Relaxed structures from a DFT study of P substituting for W at the coincidence interface of tetragonal WSi2(110) with Si-terminated 3C-SiC(111)

They can include metastable forms and reference structures, such as a clean host or a free molecule. Learned potentials proposed many of the starting structures, and made any amorphous part.

A periodic cell (C36PSi84W23), relaxed in r2SCAN with the first 30 atoms held:
144
Lattice="9.0288 0 0 4.4595 7.8506 0 -0.4558 -0.2653 24.1476" pbc="T T T"
Si -0.055 -0.036 20.827
Si 7.448 2.585 20.827
Si 1.467 2.605 20.884
Si 4.468 2.589 20.877
Si 2.936 5.221 20.877
Si 5.922 5.197 20.877
Si 2.953 -0.04 21.004
Si 5.972 -0.029 20.993
Si 8.93 5.203 21.004
C 8.975 1.719 21.373
C 4.418 4.322 21.438
C 2.96 1.753 21.627
C 5.986 1.76 21.574
C 7.391 4.273 21.568
C 10.493 4.323 21.627
C 5.844 6.931 21.568
C 8.92 6.942 21.581
C 11.993 6.951 21.574
Si 8.912 1.683 23.246
Si 4.374 4.296 23.319
Si 4.36 1.635 23.593
W 6.633 2.965 23.634
Si 11.082 5.598 23.593
W 4.332 6.918 23.634
Si 2.108 0.339 23.692
Si 6.671 0.378 23.738
W 2.113 2.98 23.669
Si 8.842 4.28 23.692
Si 6.616 5.601 23.697
W 8.863 6.909 23.809
Si 1.418 0.005 1.741
Si 5.942 2.634 1.72
Si 10.468 2.621 1.689
Si 3.663 3.916 1.688
Si 8.181 3.896 1.742
Si 12.703 6.534 1.719
Si 5.967 0.002 1.804
W 3.696 1.304 1.794
W 8.212 1.31 1.802
W 5.918 5.229 1.778
W 10.436 5.232 1.795
Si 8.167 6.538 1.804
Si 2.562 0.682 4.015
Si 7.088 0.686 4.017
Si 4.798 1.983 4.02
Si 9.318 1.982 4.024
W 2.54 3.288 4.023
W 7.051 3.292 4.029
Si 4.787 4.601 4.011
Si 9.308 4.603 4.019
Si 7.016 5.899 4.01
Si 11.543 5.905 4.01
W 4.766 7.213 4.031
W 9.28 7.222 4.049
Si 1.408 0.041 6.279
Si 5.938 0.04 6.292
W 3.663 1.361 6.297
W 8.186 1.357 6.277
Si 5.927 2.665 6.292
Si 10.435 2.667 6.3
Si 3.631 3.962 6.29
Si 8.163 3.965 6.291
W 5.892 5.272 6.272
W 10.415 5.268 6.266
Si 8.15 6.586 6.282
Si 12.653 6.582 6.303
W 7.047 3.345 8.541
Si 4.729 4.635 8.524
Si 9.315 4.674 8.531
Si 7.032 5.943 8.533
W 4.736 7.265 8.504
W 9.268 7.282 8.499
Si 2.529 0.713 8.561
Si 7.057 0.724 8.577
Si 4.77 2.019 8.577
Si 9.293 2.053 8.612
W 2.504 3.334 8.605
Si 11.467 5.93 8.664
W 5.839 5.292 10.64
Si 3.689 6.654 10.739
Si 1.361 0.037 10.777
W 3.663 1.295 10.809
W 8.152 1.381 10.762
Si 5.766 2.687 10.773
Si 7.961 6.664 10.767
Si 5.941 0.089 10.929
Si 7.863 3.868 10.931
Si 1.44 2.532 11.026
Si 3.511 4.102 10.966
P 9.566 5.239 11.37
Si -0.041 -0.008 13.249
Si 5.973 5.177 13.193
Si 5.989 -0.107 13.305
Si 3.046 0.021 13.292
Si 4.45 2.469 13.281
Si 7.516 2.487 13.286
Si 2.977 5.032 13.284
Si 1.47 2.574 13.419
Si 8.998 5.162 13.491
C 11.983 6.847 13.843
C 5.991 1.641 13.94
C 4.512 4.242 13.925
C 7.463 4.267 13.941
C 5.963 6.953 13.861
C 9.007 1.679 14.031
C 8.953 6.927 14.013
C 2.965 1.703 14.067
C 10.508 4.29 14.076
Si 5.979 1.672 15.838
Si 4.477 4.282 15.809
Si 7.464 4.291 15.845
Si 5.956 6.939 15.799
Si 11.967 6.893 15.802
Si 2.977 1.695 15.917
Si 8.999 1.685 15.895
Si 10.499 4.302 15.926
Si 8.953 6.932 15.885
C 4.455 6.037 16.425
C 1.476 0.808 16.515
C 4.485 0.811 16.532
C 7.483 0.787 16.459
C 2.985 3.441 16.523
C 5.967 3.415 16.472
C 8.977 3.436 16.513
C 7.448 6.047 16.485
C 10.464 6.059 16.514
Si 4.438 6.056 18.329
Si 1.468 0.822 18.388
Si 4.474 0.81 18.421
Si 7.471 0.809 18.354
Si 2.966 3.449 18.384
Si 5.958 3.435 18.35
Si 8.97 3.445 18.389
Si 7.446 6.061 18.397
Si 10.445 6.07 18.411
C -0.045 -0.058 18.958
C 1.467 2.58 19.005
C 4.462 2.558 19.011
C 7.459 2.56 18.959
C 2.93 5.198 19
C 5.94 5.183 18.988
C 2.955 -0.046 19.074
C 5.988 -0.043 19.072
C 8.947 5.175 19.068

A slab (C36PSi84W23, net moment 5.7 μB), relaxed in r2SCAN with the first 30 atoms held:
144
Lattice="9.0288 0 0 4.4595 7.8506 0 0 0 34.72" pbc="T T F"
Si 7.448 2.585 14.011
Si 13.433 7.814 14.011
Si 4.469 2.589 14.061
Si 10.497 2.604 14.068
Si 5.922 5.197 14.061
Si 11.966 5.221 14.061
Si 8.931 5.202 14.188
Si 7.412 7.81 14.188
Si 10.431 7.822 14.177
C 8.975 1.719 14.557
C 4.418 4.321 14.622
C 2.96 1.752 14.811
C 5.986 1.759 14.758
C 7.391 4.272 14.752
C 10.493 4.323 14.811
C 5.844 6.931 14.752
C 8.92 6.942 14.765
C 11.994 6.95 14.758
Si 8.912 1.682 16.43
Si 4.374 4.296 16.503
Si 4.36 1.635 16.777
W 6.633 2.964 16.818
Si 11.082 5.598 16.777
W 4.332 6.918 16.818
Si 2.108 0.339 16.876
Si 6.671 0.378 16.922
W 2.113 2.98 16.853
Si 8.843 4.28 16.876
Si 6.616 5.601 16.881
W 8.863 6.908 16.993
P 10.46 4.339 4.734
Si 4.466 2.591 6.466
Si 7.463 2.594 6.485
Si 10.479 2.765 6.541
Si 9.1 5.132 6.538
Si 11.825 5.133 6.525
Si 5.954 5.225 6.479
Si 7.43 7.828 6.483
Si 10.441 7.836 6.474
Si 13.462 7.827 6.489
C 2.94 1.747 7.073
C 5.964 1.721 7.113
C 8.998 1.747 7.075
C 4.418 4.346 7.05
C 7.487 4.347 7.077
C 8.952 6.927 7.078
C 11.94 6.928 7.068
C 5.936 6.957 7.128
C 10.47 4.347 7.474
Si 2.956 1.73 9.009
Si 5.96 1.717 9.007
Si 8.982 1.732 9.011
Si 4.433 4.337 8.984
Si 7.468 4.341 9.013
Si 8.945 6.944 9.016
Si 11.936 6.942 9.005
Si 5.934 6.955 9.024
Si 10.466 4.344 9.231
C 4.46 0.838 9.648
C 7.472 0.841 9.62
C 1.46 0.852 9.647
C 5.946 3.469 9.614
C 4.423 6.073 9.628
C 2.976 3.451 9.707
C 8.939 3.452 9.719
C 7.444 6.081 9.668
C 10.441 6.115 9.739
Si 1.459 0.85 11.548
Si 7.464 0.838 11.527
Si 5.946 3.462 11.518
Si 4.421 6.075 11.523
Si 4.459 0.828 11.574
Si 2.964 3.456 11.569
Si 8.947 3.455 11.585
Si 7.444 6.08 11.582
Si 10.431 6.102 11.615
C 7.439 2.579 12.145
C 13.436 7.816 12.13
C 4.46 2.57 12.184
C 10.485 2.596 12.183
C 5.932 5.203 12.166
C 11.946 5.21 12.183
C 7.405 7.826 12.24
C 10.437 7.837 12.249
C 8.938 5.189 12.257
Si 10.027 2.331 19.028
Si 3.222 3.625 19.025
W 3.253 1.014 19.13
W 7.769 1.017 19.141
Si 5.503 2.343 19.058
Si 7.74 3.605 19.077
W 5.478 4.939 19.116
W 9.996 4.943 19.131
Si 7.726 6.247 19.143
Si 12.262 6.242 19.055
Si 5.436 7.564 19.08
Si 9.984 7.561 19.142
Si 2.134 0.366 21.36
Si 6.659 0.371 21.353
Si 4.37 1.668 21.362
Si 8.89 1.671 21.364
W 2.114 2.974 21.363
W 6.623 2.98 21.38
Si 4.36 4.289 21.351
Si 8.882 4.29 21.36
Si 6.588 5.585 21.354
Si 11.114 5.589 21.363
W 4.338 6.901 21.38
W 8.851 6.908 21.393
W 3.251 1.018 23.646
W 7.773 1.024 23.633
Si 5.506 2.333 23.629
Si 10.024 2.334 23.636
Si 3.223 3.63 23.633
W 5.472 4.94 23.633
W 10.002 4.932 23.613
Si 7.732 6.239 23.635
Si 5.453 7.557 23.628
Si 9.986 7.551 23.635
Si 7.754 3.637 23.653
Si 12.238 6.247 23.654
W 8.863 6.889 25.843
Si 2.144 0.333 25.916
Si 6.668 0.391 25.912
Si 4.394 1.643 25.916
Si 8.91 1.696 25.906
W 2.117 2.967 25.922
W 6.636 3.003 25.895
Si 4.327 4.284 25.906
Si 6.568 5.588 25.91
W 4.313 6.906 25.895
Si 8.916 4.313 25.987
Si 11.076 5.571 25.985
W 3.368 0.818 28.035
W 7.865 1.131 28.046
W 5.334 4.914 28.045
Si 7.724 6.114 28.113
Si 10.1 7.497 28.114
Si 5.553 2.288 28.199
Si 7.594 3.682 28.246
Si 12.279 6.409 28.246
Si 5.47 7.495 28.199
Si 10.223 2.193 28.25
Si 3.247 3.387 28.252

A slab (C36PSi84W23, net moment 8.7 μB), relaxed in r2SCAN with the first 30 atoms held:
144
Lattice="9.0288 0 0 4.4595 7.8506 0 0 0 34.72" pbc="T T F"
Si 7.448 2.585 14.011
Si 13.433 7.814 14.011
Si 4.469 2.589 14.061
Si 10.497 2.604 14.068
Si 5.922 5.197 14.061
Si 11.966 5.221 14.061
Si 8.931 5.202 14.188
Si 7.412 7.81 14.188
Si 10.431 7.822 14.177
C 8.975 1.719 14.557
C 4.418 4.321 14.622
C 2.96 1.752 14.811
C 5.986 1.759 14.758
C 7.391 4.272 14.752
C 10.493 4.323 14.811
C 5.844 6.931 14.752
C 8.92 6.942 14.765
C 11.994 6.95 14.758
Si 8.912 1.682 16.43
Si 4.374 4.296 16.503
Si 4.36 1.635 16.777
W 6.633 2.964 16.818
Si 11.082 5.598 16.777
W 4.332 6.918 16.818
Si 2.108 0.339 16.876
Si 6.671 0.378 16.922
W 2.113 2.98 16.853
Si 8.843 4.28 16.876
Si 6.616 5.601 16.881
W 8.863 6.908 16.993
Si 4.461 2.591 6.5
Si 7.47 2.596 6.519
Si 10.482 2.596 6.518
Si 5.953 5.215 6.507
Si 8.958 5.214 6.513
Si 11.963 5.213 6.5
Si 7.437 7.828 6.513
Si 10.441 7.827 6.509
Si 13.455 7.827 6.519
C 2.962 1.72 7.138
C 5.965 1.719 7.134
C 8.979 1.721 7.139
C 4.446 4.337 7.113
C 7.457 4.34 7.141
C 10.466 4.34 7.138
C 5.935 6.954 7.141
C 8.942 6.954 7.145
C 11.948 6.952 7.134
Si 2.962 1.718 9.036
Si 5.96 1.715 9.032
Si 8.976 1.719 9.038
Si 4.443 4.336 9.01
Si 7.455 4.34 9.04
Si 10.464 4.341 9.036
Si 11.943 6.949 9.032
Si 5.935 6.952 9.04
Si 8.939 6.952 9.043
C 5.945 3.463 9.649
C 4.426 6.072 9.649
C 1.46 0.846 9.667
C 4.463 0.838 9.685
C 7.468 0.841 9.655
C 2.947 3.465 9.654
C 8.964 3.465 9.667
C 7.442 6.081 9.689
C 10.441 6.081 9.685
Si 7.463 0.839 11.543
Si 2.947 3.465 11.542
Si 5.946 3.46 11.534
Si 4.424 6.075 11.534
Si 1.459 0.847 11.559
Si 4.46 0.829 11.589
Si 8.964 3.464 11.559
Si 7.443 6.082 11.593
Si 10.431 6.082 11.589
C 7.451 2.586 12.139
C 13.436 7.815 12.139
C 4.448 2.577 12.179
C 10.484 2.597 12.178
C 5.933 5.203 12.176
C 11.945 5.209 12.179
C 10.437 7.824 12.243
C 8.941 5.188 12.251
C 7.405 7.826 12.251
Si 10.027 2.33 19.026
Si 3.22 3.624 19.021
W 3.252 1.012 19.136
W 7.768 1.016 19.144
Si 5.501 2.342 19.056
Si 7.74 3.604 19.078
W 5.476 4.939 19.12
W 9.996 4.942 19.136
Si 7.726 6.247 19.14
Si 12.261 6.242 19.058
Si 5.434 7.563 19.08
Si 9.983 7.559 19.14
Si 4.363 4.289 21.348
Si 2.131 0.363 21.357
Si 6.658 0.368 21.358
Si 4.366 1.663 21.355
Si 8.888 1.666 21.365
W 2.111 2.977 21.379
W 6.622 2.976 21.377
Si 8.883 4.287 21.352
Si 6.585 5.582 21.355
Si 11.118 5.59 21.36
W 4.336 6.903 21.384
W 8.852 6.899 21.401
W 3.244 1.004 23.642
Si 5.498 2.323 23.617
Si 10.027 2.322 23.629
Si 3.23 3.626 23.627
Si 7.747 3.632 23.616
W 5.478 4.939 23.636
W 10.009 4.939 23.642
Si 7.73 6.246 23.636
Si 9.976 7.548 23.636
W 7.767 1.017 23.656
Si 12.257 6.253 23.653
Si 5.451 7.546 23.652
Si 2.126 0.359 25.95
Si 6.646 0.358 25.911
Si 4.366 1.638 25.888
Si 8.89 1.664 25.91
W 2.139 2.975 25.891
W 6.619 2.983 25.862
Si 4.383 4.258 25.897
Si 8.902 4.277 25.888
Si 6.612 5.556 25.899
Si 11.12 5.594 25.949
W 8.839 6.875 25.89
W 4.358 6.868 25.976
W 7.728 1.079 28.033
W 3.246 1.005 28.062
Si 5.535 2.268 28.08
Si 7.777 3.572 28.081
W 10.005 4.94 28.062
Si 9.99 2.386 28.208
P 5.118 5.561 28.185
Si 9.932 7.608 28.208
Si 3.074 3.536 28.269
Si 7.89 6.339 28.269
Si 12.061 6.457 28.412
Si 5.37 7.817 28.413

A slab (C36PSi84W23, net moment 8.7 μB), relaxed in r2SCAN with the first 30 atoms held:
144
Lattice="9.0288 0 0 4.4595 7.8506 0 0 0 34.72" pbc="T T F"
Si 7.448 2.585 14.011
Si 13.433 7.814 14.011
Si 4.469 2.589 14.061
Si 10.497 2.604 14.068
Si 5.922 5.197 14.061
Si 11.966 5.221 14.061
Si 8.931 5.202 14.188
Si 7.412 7.81 14.188
Si 10.431 7.822 14.177
C 8.975 1.719 14.557
C 4.418 4.321 14.622
C 2.96 1.752 14.811
C 5.986 1.759 14.758
C 7.391 4.272 14.752
C 10.493 4.323 14.811
C 5.844 6.931 14.752
C 8.92 6.942 14.765
C 11.994 6.95 14.758
Si 8.912 1.682 16.43
Si 4.374 4.296 16.503
Si 4.36 1.635 16.777
W 6.633 2.964 16.818
Si 11.082 5.598 16.777
W 4.332 6.918 16.818
Si 2.108 0.339 16.876
Si 6.671 0.378 16.922
W 2.113 2.98 16.853
Si 8.843 4.28 16.876
Si 6.616 5.601 16.881
W 8.863 6.908 16.993
Si 4.46 2.594 6.5
Si 7.47 2.599 6.519
Si 10.482 2.599 6.518
Si 5.953 5.218 6.507
Si 8.957 5.217 6.513
Si 11.963 5.216 6.5
Si 7.436 7.831 6.513
Si 10.44 7.829 6.509
Si 13.454 7.83 6.519
C 2.961 1.722 7.138
C 5.965 1.722 7.133
C 8.978 1.723 7.139
C 4.445 4.34 7.113
C 7.456 4.343 7.141
C 10.465 4.343 7.138
C 5.934 6.957 7.141
C 8.941 6.957 7.145
C 11.948 6.955 7.133
Si 2.961 1.719 9.036
Si 5.96 1.717 9.031
Si 8.976 1.721 9.037
Si 4.443 4.338 9.01
Si 7.455 4.342 9.04
Si 10.463 4.342 9.036
Si 5.934 6.954 9.04
Si 8.938 6.954 9.043
Si 11.942 6.951 9.031
C 5.944 3.465 9.648
C 4.426 6.074 9.648
C 1.459 0.848 9.667
C 4.463 0.84 9.685
C 7.467 0.843 9.655
C 2.947 3.467 9.654
C 8.964 3.467 9.667
C 7.441 6.083 9.689
C 10.44 6.082 9.685
Si 7.463 0.84 11.543
Si 2.947 3.466 11.542
Si 5.946 3.461 11.534
Si 4.424 6.076 11.534
Si 1.458 0.847 11.559
Si 4.459 0.83 11.589
Si 8.964 3.465 11.559
Si 7.442 6.082 11.593
Si 10.431 6.083 11.589
C 7.451 2.587 12.139
C 13.436 7.816 12.139
C 4.448 2.578 12.179
C 10.485 2.598 12.178
C 5.932 5.204 12.176
C 11.945 5.21 12.179
C 10.436 7.825 12.243
C 8.94 5.188 12.251
C 7.405 7.826 12.251
Si 10.027 2.329 19.028
Si 3.222 3.622 19.024
W 3.253 1.012 19.132
W 7.769 1.015 19.141
Si 5.502 2.341 19.059
Si 7.739 3.602 19.077
W 5.478 4.936 19.117
W 9.996 4.941 19.133
Si 7.727 6.245 19.143
Si 12.263 6.24 19.056
Si 5.436 7.562 19.08
Si 9.983 7.559 19.141
Si 4.362 4.284 21.348
Si 2.134 0.363 21.365
Si 6.658 0.368 21.353
Si 4.369 1.664 21.365
Si 8.889 1.664 21.364
W 2.113 2.969 21.369
W 6.622 2.975 21.384
Si 8.879 4.285 21.351
Si 6.588 5.581 21.357
Si 11.116 5.587 21.359
W 4.339 6.898 21.381
W 8.85 6.904 21.393
W 7.769 1.01 23.638
Si 5.509 2.324 23.647
Si 10.019 2.326 23.626
Si 3.23 3.631 23.625
Si 7.75 3.629 23.649
W 5.479 4.936 23.638
W 9.997 4.935 23.61
Si 7.733 6.241 23.632
Si 12.247 6.246 23.644
Si 5.449 7.544 23.643
Si 9.982 7.55 23.635
W 3.251 1.011 23.661
Si 2.137 0.361 25.924
Si 6.649 0.354 25.942
Si 4.382 1.668 25.939
Si 8.879 1.662 25.899
W 2.103 2.991 25.88
W 6.647 2.986 25.899
Si 4.358 4.286 25.938
Si 8.914 4.305 25.939
Si 6.595 5.579 25.9
Si 11.083 5.568 25.871
W 4.313 6.883 25.931
W 8.866 6.883 25.879
W 3.277 1.022 28.073
W 7.801 1.015 28.064
Si 10.079 2.181 28.102
W 5.5 4.96 28.063
Si 7.641 6.364 28.102
Si 3.073 3.722 28.197
Si 9.982 7.366 28.198
Si 5.499 2.317 28.256
Si 7.551 3.513 28.299
Si 5.503 7.574 28.263
Si 12.543 6.418 28.547
P 10.826 5.42 29.419
